Relaxed crystal structures

ZnSnAs2 (P-4m2), relaxed in r2SCAN:
{"group": "P-4m2", "cell": {"a": 4.161, "c": 5.832}, "sites": [["Zn", "1a", 0, 0, 0], ["Sn", "1c", 0.5, 0.5, 0.5], ["As", "2g", 0, 0.5, 0.2249]]}

IrSnAs (Pmn21), relaxed in r2SCAN:
{"group": "Pmn2_1", "cell": {"a": 3.063, "b": 5.818, "c": 6.517}, "sites": [["Ir", "2a", 0, 0.7218, 0.996], ["Sn", "2a", 0, 0.9202, 0.3618], ["As", "2a", 0, 0.5731, 0.635]]}

IrSnAs (F-43m), relaxed in r2SCAN:
{"group": "F-43m", "cell": {"a": 6.195}, "sites": [["Sn", "4a", 0, 0, 0], ["As", "4b", 0.5, 0.5, 0.5], ["Ir", "4c", 0.25, 0.25, 0.25]]}

IrAs2 (Fm-3m), relaxed in r2SCAN:
{"group": "Fm-3m", "cell": {"a": 5.976}, "sites": [["Ir", "4a", 0, 0, 0], ["As", "8c", 0.25, 0.25, 0.25]]}

Ti2SnAs (P-6m2), relaxed in r2SCAN:
{"group": "P-6m2", "cell": {"a": 3.707, "c": 6.605}, "sites": [["Ti", "2g", 0, 0, 0.2763], ["Sn", "1c", "1/3", "2/3", 0], ["As", "1f", "2/3", "1/3", 0.5]]}

Ti2SnAs (P-6m2), relaxed in PBEsol:
{"group": "P-6m2", "cell": {"a": 3.308, "c": 7.667}, "sites": [["Ti", "2g", 0, 0, 0.2845], ["Sn", "1c", "1/3", "2/3", 0], ["As", "1f", "2/3", "1/3", 0.5]]}
